Relaxed structures from a DFT study of an O vacancy holding one H in amorphous In-Zn oxide (In:Zn = 1:1)

They can include metastable forms and reference structures, such as a clean host or a free molecule. Learned potentials proposed many of the starting structures, and made any amorphous part.

A periodic cell (HIn36O89Zn36, charge +1), relaxed in r2SCAN:
162
Lattice="12.8149 0 0 0 12.8149 0 0 0 12.8149" pbc="T T T"
O 1.88 2.103 0.006
O 11.152 11.938 0.343
O 1.142 11.617 0.453
O 2.999 9.251 0.552
In 5.202 12.64 0.609
In 9.688 10.442 0.655
O 6.461 1.533 0.775
Zn 4.882 8.998 0.841
O 8.864 3.722 1.108
Zn 7.586 5.159 1.245
O 0.659 6.356 1.317
Zn 11.772 1.953 1.353
In 4.602 5.565 1.355
O 5.562 10.752 1.36
O 3.846 3.523 1.497
O 11.589 3.867 1.491
O 8.24 6.96 1.495
In 10.385 7.14 1.554
Zn 12.596 12.332 1.611
In 8.338 0.84 1.67
Zn 2.169 10.495 1.751
O 5.457 7.529 1.913
O 10.708 9.098 1.923
In 2.309 2.051 2.129
O 8.632 11.651 2.056
O 4.118 0.886 2.326
O 0.398 1.195 2.379
O 10.171 1.441 2.495
In 5.542 2.547 2.464
O 6.189 4.62 2.494
Zn 1.611 7.269 2.715
Zn 6.945 10.937 2.679
In 12.692 4.958 2.877
Zn 7.216 7.823 2.89
In 9.851 3.571 2.954
O 3.361 6.268 3.034
O 1.133 9.097 2.961
O 10.702 5.884 3.117
O 12.06 11.482 3.202
O 1.507 3.578 3.333
Zn 12.022 9.533 3.322
O 7.215 1.563 3.378
O 2.604 11.439 3.451
Zn 4.574 7.605 3.703
Zn 10.529 12.701 3.713
O 7.463 9.464 3.869
Zn 4.079 12.648 4.041
O 11.55 3.489 4.169
Zn 0.155 2.166 4.328
O 0.869 6.147 4.316
O 5.931 11.775 4.283
O 8.514 4.47 4.4
In 2.783 4.782 4.434
Zn 2.378 9.683 4.352
In 6.388 4.902 4.522
O 6.284 7.016 4.494
H 3.945 8.965 4.461
O 4.638 3.662 4.551
In 0.729 12.149 4.561
Zn 9.771 6.114 4.741
O 1.755 1.128 4.795
O 11.833 0.58 5.062
O 11.219 9.654 5.097
O 9.175 12.21 5.084
In 7.3 0.454 5.181
In 9.205 9.899 5.216
In 5.899 10.004 5.45
O 9.195 7.674 5.687
O 1.248 10.441 5.727
O 4.354 0.84 5.776
Zn 5.075 2.625 6.144
Zn 11.307 3.615 6.077
O 7.099 2.324 6.226
O 2.808 5.709 6.311
In 0.627 5.979 6.425
Zn 2.487 1.098 6.538
O 0.315 3.903 6.479
In 8.508 3.875 6.524
O 10.242 5.223 6.464
In 7.231 7.357 6.471
Zn 12.467 9.537 6.55
O 6.729 5.219 6.569
O 7.631 9.755 6.588
In 10.663 0.288 6.76
O 4.565 10.673 6.916
O 10.114 2.348 7.021
O 5.399 8.182 7.037
O 12.367 7.62 7.166
Zn 2.577 10.514 7.228
O 6.908 12.687 7.232
Zn 3.703 7.245 7.283
Zn 4.889 12.52 7.274
In 10.34 7.05 7.587
O 9.885 11.411 7.7
O 12.45 0.674 7.839
Zn 0.307 2.476 7.822
O 2.296 2.717 7.849
O 2.483 8.664 7.775
O 2.462 12.386 7.806
Zn 7.965 11.24 7.911
O 5.131 3.049 8.06
Zn 2.629 4.671 8.122
Zn 5.648 4.951 8.196
O 8.246 6.869 8.229
Zn 5.316 9.58 8.421
O 12.762 10.198 8.39
In 6.905 1.798 8.456
O 8.259 3.706 8.594
O 1.061 5.83 8.6
O 4.011 5.939 8.742
O 4.997 0.534 9.043
O 10.166 8.677 9.019
In 1.01 8.038 9.06
In 0.763 12.225 9.059
In 9.99 2.609 9.244
O 8.758 0.906 9.333
In 3.523 1.939 9.313
O 7.184 10.009 9.321
In 10.885 10.579 9.294
O 12.048 3.098 9.422
Zn 8.226 8.432 9.368
O 10.641 5.933 9.453
Zn 12.379 5.096 9.57
In 8.42 5.435 9.861
O 6.253 5.484 10.011
O 4.628 10.18 10.153
O 1.684 1.032 10.3
Zn 4.758 12.147 10.429
O 11.702 12.194 10.416
O 6.66 2.243 10.631
O 1.379 10.798 10.615
O 3.717 3.447 10.679
In 4.477 6.634 10.731
O 2.644 7.754 10.75
Zn 7.723 0.437 10.892
Zn 5.587 3.862 10.896
In 10.717 7.623 10.899
O 0.014 7.662 10.854
O 8.545 7.259 10.962
In 0.532 2.582 11.142
O 9.382 3.829 11.056
In 6.537 10.031 11.344
In 2.973 9.77 11.376
O 0.233 4.667 11.474
O 10.801 9.69 11.562
O 6.416 12.089 11.587
Zn 10.661 0.452 11.745
O 5.672 8.097 11.894
In 12.535 10.8 11.886
Zn 2.047 0.209 12.131
In 1.298 6.49 12.136
O 3.721 12.145 12.058
O 11.62 2.1 12.204
In 7.801 2.903 12.276
O 8.897 0.986 12.385
In 10.967 4.287 12.38
O 3.39 5.683 12.416
Zn 3.195 3.577 12.477
O 6.335 4.559 12.638
O 10.742 6.337 12.563
Zn 7.547 7.622 12.566
O 8.009 9.538 12.703

A periodic cell (HIn36O89Zn36, charge +1), relaxed in HSE06:
162
Lattice="12.8149 0 0 0 12.8149 0 0 0 12.8149" pbc="T T T"
O 11.149 11.931 0.344
O 1.13 11.636 0.448
O 3.008 9.285 0.515
In 5.218 12.623 0.6
In 9.684 10.452 0.657
O 6.458 1.495 0.769
Zn 4.88 9.003 0.833
O 8.747 3.605 1.221
Zn 7.556 5.118 1.27
O 0.71 6.303 1.297
Zn 11.735 1.984 1.356
In 4.545 5.575 1.404
O 5.575 10.753 1.358
O 3.844 3.527 1.494
O 11.526 3.901 1.477
O 8.212 6.931 1.483
In 10.339 7.134 1.554
Zn 12.595 12.344 1.619
In 8.339 0.872 1.678
Zn 2.159 10.5 1.731
O 5.421 7.525 1.917
O 10.678 9.087 1.91
O 8.611 11.674 2.022
In 2.304 2.066 2.112
O 4.102 0.908 2.325
O 0.387 1.227 2.35
In 5.55 2.537 2.413
O 10.169 1.433 2.52
O 6.132 4.617 2.506
Zn 1.579 7.252 2.721
Zn 6.948 10.949 2.693
In 12.679 4.944 2.862
Zn 7.186 7.811 2.882
O 1.123 9.088 2.944
In 9.839 3.561 2.974
O 10.703 5.907 3.116
O 3.341 6.271 3.069
O 12.071 11.489 3.209
O 1.508 3.58 3.328
Zn 12.002 9.54 3.307
O 7.178 1.546 3.381
O 2.595 11.439 3.443
Zn 4.575 7.592 3.728
Zn 10.522 12.695 3.74
O 7.451 9.454 3.867
Zn 4.073 12.66 4.031
O 11.549 3.486 4.153
Zn 0.141 2.136 4.296
O 0.838 6.125 4.309
Zn 2.364 9.688 4.33
O 5.928 11.773 4.302
O 8.505 4.459 4.409
In 2.767 4.777 4.444
In 6.381 4.886 4.528
O 6.29 6.99 4.493
H 3.957 8.975 4.48
O 4.62 3.704 4.606
In 0.723 12.133 4.577
Zn 9.765 6.107 4.744
O 1.727 1.105 4.806
O 11.825 0.558 5.087
O 11.194 9.648 5.088
O 9.153 12.194 5.087
In 7.301 0.453 5.184
In 9.188 9.883 5.196
In 5.905 10.017 5.462
O 9.181 7.669 5.691
O 1.243 10.429 5.72
O 4.34 0.845 5.783
Zn 11.298 3.622 6.064
O 7.116 2.318 6.236
Zn 5.085 2.616 6.151
O 2.78 5.73 6.301
In 0.615 5.976 6.414
Zn 2.478 1.09 6.543
O 0.291 3.918 6.505
In 8.503 3.879 6.536
O 10.227 5.223 6.465
In 7.23 7.343 6.468
Zn 12.456 9.527 6.541
O 6.74 5.216 6.568
O 7.637 9.768 6.576
In 10.68 0.302 6.793
O 4.568 10.672 6.919
O 10.118 2.353 7.028
O 5.411 8.184 7.016
O 12.355 7.604 7.153
Zn 2.57 10.506 7.228
O 6.905 12.696 7.237
Zn 3.708 7.252 7.291
Zn 4.886 12.524 7.275
In 10.332 7.044 7.589
O 9.899 11.451 7.744
Zn 0.312 2.489 7.844
O 2.482 8.661 7.802
O 2.443 12.373 7.804
O 12.461 0.684 7.856
O 2.307 2.724 7.854
Zn 7.979 11.247 7.896
O 5.157 3.043 8.072
Zn 2.631 4.69 8.105
Zn 5.664 4.947 8.207
O 8.249 6.874 8.225
Zn 5.338 9.588 8.414
O 12.765 10.203 8.383
In 6.914 1.792 8.459
O 8.279 3.73 8.605
O 1.061 5.835 8.584
O 4.026 5.943 8.742
O 4.977 0.539 9.046
In 1.006 8.009 9.042
O 10.188 8.678 9.013
In 0.767 12.228 9.062
In 9.987 2.63 9.243
O 8.767 0.938 9.338
In 3.535 1.957 9.311
O 7.188 9.998 9.314
In 10.91 10.574 9.296
O 12.036 3.104 9.44
Zn 8.255 8.436 9.365
O 10.647 5.943 9.452
Zn 12.385 5.1 9.556
In 8.428 5.45 9.866
O 6.261 5.494 10.023
O 4.63 10.172 10.158
O 1.687 1.046 10.293
Zn 4.766 12.139 10.43
O 11.711 12.193 10.418
O 6.697 2.24 10.623
O 1.384 10.806 10.623
O 3.745 3.442 10.681
In 4.493 6.625 10.736
O 0.03 7.616 10.827
O 2.657 7.728 10.76
Zn 7.728 0.451 10.907
Zn 5.617 3.848 10.897
In 10.738 7.631 10.895
O 8.573 7.257 10.957
In 0.534 2.568 11.138
O 9.414 3.861 11.081
In 2.967 9.746 11.339
In 6.548 10.027 11.329
O 0.262 4.658 11.462
O 10.846 9.688 11.546
O 6.429 12.069 11.57
Zn 10.673 0.46 11.757
O 5.684 8.105 11.883
In 12.54 10.827 11.885
Zn 2.06 0.22 12.128
In 1.322 6.485 12.126
O 3.74 12.194 12.06
O 11.633 2.114 12.203
In 7.844 2.908 12.264
In 11.042 4.326 12.335
O 8.907 0.998 12.391
O 3.422 5.686 12.423
Zn 3.206 3.579 12.47
Zn 7.557 7.628 12.549
O 6.394 4.507 12.618
O 10.764 6.359 12.57
O 8.04 9.542 12.661
O 1.88 2.119 12.812

A periodic cell (HIn36O89Zn36, net moment 1 μB), relaxed in r2SCAN:
162
Lattice="12.8149 0 0 0 12.8149 0 0 0 12.8149" pbc="T T T"
O 1.912 2.152 0.054
O 1.142 11.643 0.439
O 11.154 11.875 0.358
In 9.652 10.425 0.627
In 5.247 12.699 0.637
O 2.936 9.218 0.657
O 6.545 1.554 0.809
Zn 4.893 8.977 0.83
O 9.015 3.74 1.078
Zn 7.61 5.12 1.163
O 0.707 6.523 1.163
O 5.544 10.743 1.307
O 3.97 3.509 1.497
O 11.78 3.928 1.473
O 8.247 6.939 1.471
In 10.363 7.157 1.502
Zn 12.012 2.035 1.581
In 4.408 5.582 1.614
Zn 12.557 12.331 1.6
In 8.456 0.879 1.68
Zn 1.881 7.863 1.799
Zn 2.244 10.737 1.771
O 5.502 7.509 1.876
O 10.66 9.108 1.905
O 8.643 11.67 2.012
In 2.381 2.179 2.201
O 4.163 0.9 2.334
O 0.608 1.046 2.432
O 6.211 4.734 2.428
O 10.287 1.48 2.525
In 5.65 2.551 2.545
Zn 6.965 10.94 2.596
In 0.021 5.158 2.775
O 1.012 9.27 2.799
In 9.989 3.671 2.943
Zn 7.264 7.754 2.906
O 3.173 6.778 2.961
O 10.7 5.905 3.056
O 1.66 3.886 3.166
Zn 11.929 9.634 3.29
O 12.005 11.589 3.253
O 7.398 1.573 3.385
O 2.6 11.5 3.53
Zn 4.699 7.811 3.653
O 7.495 9.464 3.761
Zn 10.472 12.739 3.777
O 11.704 3.59 4.099
Zn 4.108 12.699 4.05
O 5.991 11.861 4.19
H 4.408 9.291 4.293
O 5.025 3.363 4.421
O 8.596 4.486 4.429
Zn 1.996 9.79 4.376
In 6.432 4.874 4.516
O 6.268 7.005 4.517
In 0.668 12.524 4.452
O 0.314 6.226 4.583
Zn 9.833 6.145 4.733
Zn 1.026 3.107 4.755
O 1.834 1.353 4.89
In 2.188 6.953 4.85
O 11.116 9.625 5.044
O 9.15 12.124 5.121
In 7.343 0.457 5.175
O 11.681 0.637 5.216
In 9.104 9.826 5.178
In 5.827 10.093 5.293
Zn 11.415 2.563 5.63
O 9.089 7.64 5.693
O 4.381 0.736 5.839
O 1.058 10.71 5.757
Zn 5.158 2.544 6.106
O 7.23 2.263 6.287
O 2.979 5.793 6.296
O 0.185 3.53 6.438
In 8.653 3.863 6.505
O 10.422 5.304 6.47
In 12.546 5.581 6.484
In 7.102 7.333 6.527
Zn 12.323 9.646 6.514
O 7.452 9.67 6.513
Zn 2.551 1.017 6.612
O 6.764 5.162 6.574
In 10.528 0.088 6.893
O 4.536 10.552 6.905
O 10.093 2.213 7.002
O 12.179 7.673 7.136
Zn 2.518 10.489 7.154
O 6.901 12.601 7.218
Zn 4.899 12.399 7.329
O 5.391 7.91 7.536
In 10.171 7.139 7.619
Zn 3.626 7.186 7.558
O 9.792 11.177 7.721
O 2.378 8.66 7.792
O 12.33 0.516 7.946
Zn 0.28 2.274 7.935
O 2.239 2.666 7.87
Zn 2.424 4.668 7.867
Zn 7.862 11.097 7.899
O 2.445 12.323 7.859
O 5.146 2.973 8.013
Zn 5.527 4.924 8.119
O 8.173 6.85 8.27
In 6.952 1.739 8.408
O 0.785 5.698 8.36
O 12.656 10.152 8.403
Zn 5.267 9.546 8.487
O 8.346 3.675 8.562
In 0.732 8.004 8.817
O 3.815 5.694 8.861
O 4.978 0.48 9.055
O 10.042 8.659 9.134
In 0.757 12.132 9.116
In 10.018 2.529 9.223
O 8.836 0.79 9.271
In 3.559 1.962 9.281
O 10.567 5.905 9.436
O 7.136 9.973 9.368
In 10.818 10.53 9.392
O 12.053 3.006 9.462
Zn 8.096 8.347 9.489
Zn 12.27 5.022 9.606
O 6.214 5.445 9.915
In 8.387 5.359 9.875
O 4.568 10.207 10.213
O 1.682 0.987 10.333
O 6.779 2.161 10.545
O 11.697 12.124 10.473
Zn 4.686 12.178 10.498
O 1.352 10.669 10.633
O 12.798 7.541 10.691
Zn 7.776 0.366 10.838
O 3.86 3.308 10.761
Zn 5.703 3.777 10.83
In 4.487 6.494 10.76
O 2.676 7.636 10.803
In 10.682 7.547 10.908
O 9.469 3.735 11.015
O 8.501 7.155 11.024
In 0.549 2.538 11.198
O 0.243 4.616 11.422
In 2.935 9.628 11.367
In 6.47 10.059 11.383
O 10.827 9.604 11.616
O 6.412 12.117 11.592
Zn 10.744 0.451 11.813
O 5.622 8.092 11.886
In 12.544 10.743 11.932
In 1.298 6.39 11.963
Zn 2.077 0.271 12.204
In 7.909 2.82 12.241
O 3.722 12.162 12.157
O 8.942 0.919 12.362
O 11.702 2.048 12.354
In 10.933 4.202 12.446
O 6.652 4.49 12.42
Zn 3.293 3.554 12.508
O 3.43 5.628 12.504
O 10.796 6.278 12.56
Zn 7.47 7.597 12.585
O 7.986 9.514 12.665

A periodic cell (HIn36O89Zn36, net moment 1 μB), relaxed in HSE06:
162
Lattice="12.8149 0 0 0 12.8149 0 0 0 12.8149" pbc="T T T"
O 1.902 2.181 0.045
O 1.133 11.659 0.431
O 11.149 11.866 0.361
O 2.936 9.229 0.63
In 9.653 10.426 0.627
In 5.26 12.711 0.638
O 6.548 1.553 0.824
Zn 4.891 8.988 0.822
O 9.021 3.755 1.085
Zn 7.603 5.117 1.17
O 0.748 6.5 1.153
O 5.554 10.76 1.297
O 3.972 3.511 1.508
O 11.767 3.948 1.466
O 8.241 6.945 1.454
In 10.345 7.149 1.496
Zn 11.994 2.056 1.598
In 4.417 5.576 1.614
Zn 12.561 12.333 1.606
In 8.442 0.874 1.694
Zn 1.89 7.864 1.797
Zn 2.234 10.736 1.753
O 5.489 7.516 1.876
O 10.646 9.095 1.884
O 8.623 11.669 1.987
In 2.374 2.183 2.171
O 4.154 0.914 2.342
O 0.602 1.064 2.417
O 6.204 4.733 2.434
O 10.261 1.484 2.536
In 5.639 2.547 2.555
Zn 6.953 10.946 2.617
In 0.021 5.147 2.764
O 1.003 9.267 2.78
In 9.986 3.681 2.939
Zn 7.251 7.757 2.893
O 3.185 6.761 2.958
O 10.701 5.919 3.054
O 1.643 3.865 3.156
Zn 11.913 9.637 3.272
O 12.005 11.595 3.257
O 7.366 1.537 3.392
O 2.594 11.495 3.518
Zn 4.712 7.789 3.666
O 7.491 9.459 3.759
Zn 10.467 12.743 3.798
O 11.688 3.574 4.084
Zn 4.096 12.702 4.051
O 5.981 11.85 4.222
H 4.417 9.275 4.339
O 5.054 3.366 4.429
O 8.599 4.47 4.431
Zn 1.994 9.783 4.352
In 6.446 4.87 4.515
O 6.286 6.988 4.513
In 0.656 12.495 4.469
O 0.329 6.18 4.582
Zn 1.007 3.063 4.735
Zn 9.825 6.136 4.736
In 2.211 6.855 4.832
O 1.795 1.311 4.919
O 11.088 9.627 5.029
O 9.136 12.118 5.132
In 7.343 0.445 5.189
O 11.672 0.613 5.238
In 9.087 9.817 5.158
In 5.818 10.094 5.323
Zn 11.408 2.546 5.623
O 9.082 7.635 5.697
O 1.057 10.685 5.744
O 4.361 0.745 5.848
Zn 5.173 2.533 6.11
O 7.243 2.249 6.3
O 3.035 5.779 6.297
O 0.173 3.513 6.423
In 8.645 3.856 6.507
O 10.413 5.3 6.469
In 12.521 5.553 6.466
In 7.107 7.324 6.523
Zn 12.31 9.638 6.492
O 7.46 9.682 6.501
Zn 2.537 1.01 6.634
O 6.777 5.161 6.568
In 10.533 0.104 6.925
O 4.531 10.564 6.92
O 10.087 2.218 7.005
O 12.157 7.657 7.109
Zn 2.502 10.476 7.171
O 6.893 12.61 7.234
Zn 4.892 12.413 7.335
O 5.396 7.932 7.49
In 10.163 7.131 7.617
Zn 3.636 7.193 7.56
O 2.375 8.65 7.83
O 9.797 11.218 7.771
O 2.243 2.672 7.884
Zn 2.436 4.682 7.868
Zn 7.869 11.099 7.893
O 2.415 12.307 7.868
O 12.33 0.525 7.961
Zn 0.274 2.292 7.951
O 5.166 2.976 8.022
Zn 5.542 4.926 8.131
O 0.772 5.688 8.314
O 8.173 6.86 8.266
In 6.959 1.741 8.415
O 12.657 10.144 8.392
Zn 5.274 9.549 8.487
O 8.356 3.7 8.561
In 0.696 7.986 8.767
O 3.83 5.71 8.873
O 4.946 0.492 9.063
O 10.063 8.657 9.126
In 0.749 12.144 9.127
In 10.009 2.557 9.222
O 8.836 0.829 9.278
In 3.568 1.991 9.285
O 10.566 5.912 9.427
O 7.128 9.963 9.364
In 10.843 10.517 9.394
O 12.034 3.019 9.47
Zn 8.123 8.355 9.489
Zn 12.28 5.039 9.605
In 8.394 5.374 9.869
O 6.223 5.456 9.93
O 4.557 10.203 10.232
O 1.657 1.009 10.334
O 6.803 2.17 10.545
O 11.694 12.119 10.476
Zn 4.684 12.177 10.507
O 12.811 7.486 10.638
O 1.352 10.68 10.644
O 3.88 3.307 10.768
Zn 5.723 3.774 10.835
In 4.497 6.484 10.776
O 2.692 7.605 10.848
Zn 7.778 0.388 10.854
In 10.703 7.545 10.898
O 9.472 3.756 11.022
O 8.53 7.152 11.017
In 0.529 2.543 11.202
In 2.914 9.594 11.335
O 0.253 4.615 11.416
In 6.471 10.068 11.372
O 10.873 9.593 11.601
O 6.417 12.111 11.582
Zn 10.744 0.458 11.835
O 5.637 8.107 11.88
In 12.545 10.767 11.931
In 1.301 6.378 11.958
Zn 2.072 0.293 12.197
In 7.928 2.83 12.247
O 3.739 12.251 12.169
O 8.939 0.937 12.38
O 11.695 2.063 12.358
In 10.931 4.218 12.444
O 6.669 4.477 12.423
Zn 3.298 3.56 12.51
O 3.466 5.621 12.511
O 10.819 6.293 12.561
Zn 7.49 7.621 12.562
O 8.02 9.534 12.607

A periodic cell (HIn36O89Zn36, charge -1), relaxed in r2SCAN:
162
Lattice="12.8149 0 0 0 12.8149 0 0 0 12.8149" pbc="T T T"
O 1.83 2.116 0.043
O 11.108 11.921 0.394
O 1.13 11.614 0.496
In 5.205 12.676 0.498
O 2.994 9.25 0.566
In 9.633 10.428 0.681
O 6.482 1.516 0.774
Zn 4.872 8.913 0.84
O 5.601 10.724 1.004
O 8.938 3.821 1.061
Zn 7.592 5.217 1.237
In 4.623 5.509 1.322
O 0.721 6.355 1.33
Zn 11.853 1.951 1.352
O 3.85 3.494 1.495
O 11.647 3.852 1.493
O 8.259 7.018 1.488
In 10.372 7.194 1.585
In 8.336 0.751 1.714
O 5.564 7.357 1.693
Zn 12.561 12.296 1.66
O 10.894 9.142 1.764
Zn 2.183 10.484 1.799
O 8.42 11.536 2.048
In 2.317 2.034 2.173
O 4.133 0.864 2.302
O 0.425 1.156 2.403
O 10.194 1.429 2.442
In 5.559 2.524 2.452
O 6.234 4.559 2.477
Zn 6.683 10.879 2.629
Zn 1.663 7.306 2.712
In 9.866 3.535 2.928
In 12.713 4.979 2.866
Zn 7.255 7.938 2.927
O 1.133 9.125 2.948
O 3.42 6.316 3.001
O 10.73 5.894 3.105
O 1.539 3.605 3.346
Zn 12.05 9.561 3.327
O 12.047 11.527 3.299
O 7.277 1.653 3.364
O 5.844 9.313 3.502
O 2.654 11.393 3.518
Zn 4.694 7.677 3.598
Zn 10.658 0.074 3.829
O 11.558 3.491 4.15
Zn 4.086 12.687 4.058
O 0.891 6.159 4.313
O 5.986 11.906 4.272
O 8.565 4.405 4.42
In 2.832 4.85 4.407
Zn 2.345 9.617 4.438
Zn 0.284 2.287 4.477
In 6.444 4.865 4.5
O 6.402 6.943 4.453
O 4.649 3.677 4.554
In 0.793 12.195 4.569
O 1.894 1.154 4.74
H 3.529 8.559 4.736
In 9.171 9.396 4.658
Zn 9.823 6.014 4.752
O 11.206 9.483 5.061
In 7.347 0.525 5.181
O 11.998 0.684 5.178
O 9.293 12.635 5.165
In 5.747 10.075 5.421
O 9.2 7.509 5.748
O 4.379 0.866 5.807
O 1.184 10.477 5.752
Zn 11.298 3.56 6.061
Zn 5.068 2.667 6.169
O 7.63 9.698 6.233
O 7.081 2.346 6.272
O 2.786 5.697 6.318
O 0.347 3.806 6.377
In 0.594 5.928 6.412
Zn 2.52 1.098 6.544
O 10.306 5.184 6.505
In 7.189 7.359 6.463
In 8.516 3.886 6.56
O 6.721 5.201 6.568
Zn 12.379 9.553 6.552
In 10.632 0.31 6.799
O 4.504 10.703 6.944
O 5.363 8.177 7.045
O 10.111 2.385 7.065
O 12.365 7.595 7.186
Zn 2.513 10.535 7.244
Zn 4.974 12.525 7.249
O 6.956 12.643 7.221
Zn 3.659 7.258 7.258
In 10.315 7.034 7.613
Zn 8.008 11.069 7.661
Zn 0.296 2.465 7.832
O 2.482 8.69 7.833
O 9.886 11.429 7.779
O 2.386 12.41 7.824
O 2.28 2.71 7.854
O 12.363 0.702 7.957
O 5.111 3.065 8.086
Zn 2.632 4.662 8.114
Zn 5.64 4.964 8.194
O 8.194 6.855 8.244
Zn 5.273 9.559 8.422
O 12.719 10.176 8.406
In 6.913 1.793 8.468
O 8.241 3.711 8.618
O 1.038 5.785 8.57
O 3.99 5.947 8.731
O 4.994 0.556 9.001
In 0.95 8.037 9.026
O 10.124 8.65 9.04
In 0.709 12.221 9.1
O 7.136 9.966 9.225
O 8.794 0.95 9.337
In 3.496 1.923 9.318
In 10.009 2.644 9.26
In 10.846 10.56 9.35
O 12.064 3.14 9.421
Zn 8.181 8.4 9.414
O 10.607 5.916 9.474
Zn 12.367 5.135 9.615
In 8.383 5.423 9.88
O 6.216 5.467 10.023
O 4.578 10.198 10.139
O 1.651 1.042 10.32
Zn 4.718 12.147 10.36
O 11.704 12.182 10.479
O 6.675 2.24 10.642
O 1.348 10.782 10.648
O 3.715 3.4 10.704
In 4.451 6.63 10.716
O 12.795 7.592 10.812
O 2.611 7.742 10.771
Zn 7.767 0.443 10.864
Zn 5.58 3.837 10.905
In 10.682 7.611 10.923
O 8.519 7.214 10.998
In 0.504 2.598 11.147
O 9.377 3.822 11.066
In 6.501 10.07 11.322
In 2.955 9.754 11.383
O 0.222 4.671 11.499
O 10.805 9.691 11.524
O 6.404 12.133 11.467
Zn 10.657 0.443 11.781
O 5.647 8.118 11.794
In 12.517 10.783 11.944
O 3.689 12.234 11.99
In 1.291 6.485 12.137
Zn 1.995 0.226 12.163
O 11.601 2.101 12.211
In 7.812 2.885 12.31
O 8.889 0.959 12.421
In 10.916 4.299 12.432
O 3.375 5.642 12.39
Zn 3.142 3.568 12.484
O 6.358 4.522 12.64
O 10.781 6.356 12.604
Zn 7.469 7.632 12.578
O 8.06 9.524 12.552

A periodic cell (HIn36O89Zn36, charge -1), relaxed in HSE06:
162
Lattice="12.8149 0 0 0 12.8149 0 0 0 12.8149" pbc="T T T"
O 1.816 2.145 0.041
O 11.101 11.903 0.392
O 3.015 9.307 0.512
O 1.114 11.634 0.483
In 5.231 12.681 0.492
In 9.622 10.437 0.706
O 6.495 1.504 0.777
Zn 4.879 8.936 0.827
O 5.603 10.751 1.031
O 8.933 3.813 1.08
Zn 7.567 5.195 1.24
O 0.769 6.317 1.314
Zn 11.838 1.978 1.362
In 4.586 5.527 1.362
O 3.853 3.506 1.498
O 11.636 3.877 1.487
O 8.227 7.002 1.466
In 10.32 7.19 1.585
In 8.334 0.765 1.724
O 5.525 7.368 1.702
O 10.87 9.126 1.746
Zn 12.561 12.306 1.662
Zn 2.176 10.494 1.772
O 8.416 11.559 2.045
In 2.315 2.053 2.154
O 4.124 0.899 2.314
O 0.426 1.177 2.387
In 5.564 2.527 2.421
O 10.182 1.439 2.453
O 6.203 4.56 2.485
Zn 1.648 7.293 2.719
Zn 6.68 10.892 2.654
In 9.866 3.543 2.929
In 12.712 4.976 2.86
Zn 7.267 7.954 2.948
O 1.128 9.12 2.92
O 3.41 6.313 3.032
O 10.732 5.912 3.1
Zn 12.037 9.567 3.306
O 12.05 11.536 3.298
O 7.25 1.647 3.362
O 1.547 3.603 3.352
O 5.825 9.325 3.526
O 2.639 11.401 3.503
Zn 4.701 7.68 3.613
Zn 10.651 0.081 3.846
O 11.559 3.493 4.133
Zn 4.069 12.708 4.057
O 0.872 6.141 4.311
O 5.986 11.921 4.296
O 8.559 4.389 4.418
In 2.828 4.846 4.417
Zn 2.334 9.628 4.409
Zn 0.281 2.264 4.45
In 6.443 4.867 4.502
O 6.406 6.934 4.459
O 4.646 3.716 4.597
In 9.16 9.319 4.625
In 0.783 12.183 4.579
O 1.875 1.124 4.762
Zn 9.817 5.997 4.752
H 3.512 8.557 4.755
O 11.181 9.48 5.039
In 7.344 0.539 5.187
O 11.994 0.673 5.186
O 9.288 12.686 5.19
In 5.771 10.094 5.426
O 1.177 10.468 5.744
O 4.364 0.873 5.822
O 9.196 7.483 5.77
Zn 11.289 3.552 6.045
Zn 5.073 2.664 6.18
O 7.64 9.693 6.226
O 7.09 2.343 6.287
O 2.763 5.7 6.316
O 0.328 3.802 6.393
In 0.587 5.904 6.402
O 10.292 5.169 6.503
In 7.186 7.35 6.467
Zn 12.371 9.534 6.527
Zn 2.51 1.083 6.563
In 8.511 3.885 6.567
O 6.733 5.197 6.564
In 10.635 0.322 6.812
O 4.512 10.692 6.936
O 10.112 2.389 7.075
O 5.373 8.157 7.065
O 12.354 7.566 7.164
Zn 2.506 10.516 7.243
Zn 4.969 12.523 7.25
O 6.951 12.645 7.222
Zn 3.658 7.254 7.277
In 10.306 7.012 7.614
Zn 8.028 11.076 7.638
O 9.898 11.453 7.808
O 2.371 12.384 7.832
O 12.375 0.693 7.949
Zn 0.294 2.467 7.855
O 2.287 2.706 7.869
O 2.474 8.678 7.865
O 5.13 3.061 8.101
Zn 2.631 4.667 8.109
Zn 5.656 4.958 8.204
O 8.192 6.85 8.245
Zn 5.292 9.564 8.416
O 12.723 10.157 8.397
In 6.913 1.787 8.472
O 8.248 3.731 8.623
O 1.025 5.776 8.554
O 4 5.934 8.741
O 4.975 0.559 9.002
In 0.912 8.003 8.981
O 10.147 8.639 9.025
In 0.709 12.224 9.102
O 7.143 9.954 9.224
O 8.793 0.975 9.338
In 3.5 1.93 9.331
In 9.995 2.663 9.256
In 10.87 10.544 9.34
O 12.045 3.131 9.436
Zn 8.212 8.4 9.403
O 10.607 5.918 9.47
Zn 12.365 5.127 9.616
In 8.386 5.434 9.883
O 6.224 5.468 10.04
O 4.575 10.198 10.148
O 1.632 1.063 10.316
Zn 4.73 12.146 10.369
O 11.707 12.179 10.473
O 6.705 2.231 10.64
O 3.736 3.39 10.71
In 4.467 6.608 10.727
O 1.359 10.801 10.657
O 12.812 7.544 10.779
O 2.623 7.692 10.784
Zn 7.771 0.452 10.875
Zn 5.602 3.817 10.908
In 10.703 7.608 10.916
O 8.547 7.216 10.99
O 9.392 3.84 11.073
In 0.485 2.593 11.155
In 2.935 9.696 11.321
In 6.515 10.063 11.298
O 0.221 4.662 11.497
O 10.854 9.681 11.484
O 6.423 12.108 11.459
Zn 10.664 0.443 11.794
O 5.664 8.125 11.78
In 12.518 10.805 11.934
O 3.726 12.384 11.986
In 1.3 6.461 12.125
Zn 1.993 0.243 12.158
O 11.597 2.107 12.22
In 7.843 2.886 12.304
O 8.892 0.965 12.431
In 10.923 4.322 12.431
O 3.401 5.638 12.398
Zn 3.152 3.57 12.483
O 8.084 9.547 12.524
O 6.394 4.472 12.633
O 10.792 6.374 12.612
Zn 7.489 7.652 12.559
